Relaxed surfaces of MgMoO4 (Cmcm)

Miller indices refer to the conventional cell with roughly a = 5.7 Å, b = 8.5 Å, c = 6.4 Å. A slab's termination, or an adsorbate's site, needn't be the most stable one. Unless it was free, the lattice is the bulk crystal's, which may come from another functional.

A (011) slab (10 Mg, 10 Mo and 40 O atoms), relaxed in r2SCAN:
60
Lattice="5.7381 0 0 0 10.7042 0 0 0 27.1864" pbc="T T F"
O 0 1.227 7.028
O 0 6.709 7.371
O 1.425 9.313 7.437
O 4.313 9.313 7.437
Mo 0 8.414 7.935
Mg 2.869 10.203 8.464
Mg 0 5.266 8.644
Mo 0 1.579 8.674
O 0 3.35 8.816
O 1.514 0.872 9.411
O 4.224 0.872 9.411
O 0 8.359 9.688
O 2.869 8.747 9.884
O 2.869 3.391 9.951
O 1.388 5.852 9.967
O 4.35 5.852 9.967
Mo 2.869 5.012 10.551
Mg 2.869 1.582 10.891
Mg 0 6.977 11.129
Mo 2.869 8.869 11.604
O 2.869 10.559 11.995
O 2.869 4.999 12.28
O 1.398 8.048 12.257
O 4.34 8.048 12.257
O 1.48 2.366 12.363
O 4.258 2.366 12.363
O 0 5.405 12.475
O 0 10.574 12.467
Mo 0 1.529 12.972
Mg 2.869 3.468 13.593
Mg 0 8.82 13.593
Mo 0 5.406 14.214
O 0 1.53 14.711
O 0 7.065 14.719
O 1.48 4.569 14.823
O 4.258 4.569 14.823
O 2.869 1.936 14.906
O 1.398 9.591 14.929
O 4.34 9.591 14.929
O 2.869 7.08 15.192
Mo 2.869 8.77 15.582
Mg 0 10.662 16.058
Mg 2.869 5.353 16.296
Mo 2.869 1.923 16.636
O 1.388 1.084 17.219
O 4.35 1.084 17.219
O 2.869 3.544 17.236
O 2.869 8.892 17.303
O 0 9.28 17.498
O 1.514 6.063 17.776
O 4.224 6.063 17.776
O 0 3.585 18.37
Mg 0 1.67 18.542
Mo 0 5.357 18.513
Mg 2.869 7.436 18.723
Mo 0 9.225 19.252
O 1.425 8.326 19.749
O 4.313 8.326 19.749
O 0 0.226 19.816
O 0 5.708 20.158

A (112) slab (8 Mg, 8 Mo and 32 O atoms), relaxed in r2SCAN:
48
Lattice="5.1759 0 0 -1.1854 11.4709 0 0 0 26.2335" pbc="T T F"
O 3.893 10.803 7.026
O 3.589 3.413 8.536
O 3.003 0.458 8.596
Mo 3.455 11.28 8.594
O -0.544 6.155 8.724
O 0.455 1.145 9.175
Mg 2.128 2.153 9.204
Mg 3.922 7.846 9.408
Mo 4.532 4.545 9.482
O 3.567 9.771 9.699
O 1.013 3.919 9.855
O 2.14 7.143 9.884
O 3.675 4.773 10.981
O 2.601 2.063 11.209
O -0.28 7.958 11.184
O 0.54 10.767 11.328
Mo 1.412 7.401 11.448
Mg 3.984 9.778 11.748
Mg 1.97 3.966 11.761
Mo 2.575 0.543 12.179
O 2.307 8.647 12.246
O 1.412 5.896 12.423
O 4.26 0 12.532
O 0.271 3.143 12.575
O 1.724 0.834 13.659
O 2.912 3.977 13.701
O -0.602 9.552 13.811
O 3.679 6.801 13.988
Mo 4.597 3.434 14.054
Mg 0.026 0.011 14.472
Mg 2.002 5.67 14.486
Mo -0.602 8.047 14.785
O 0.27 4.681 14.905
O 4.57 1.914 15.024
O 1.09 7.489 15.049
O 2.311 10.675 15.252
O 3.846 8.305 16.349
O 0.982 0.058 16.378
O 2.418 5.677 16.535
Mg 2.064 7.601 16.826
Mo 1.454 10.902 16.752
Mg -0.132 1.823 17.029
O 1.54 2.831 17.058
O 1.353 9.293 17.51
O 4.168 3.519 17.638
Mo 2.53 4.168 17.639
O 3.582 0.564 17.697
O 2.093 4.645 19.208
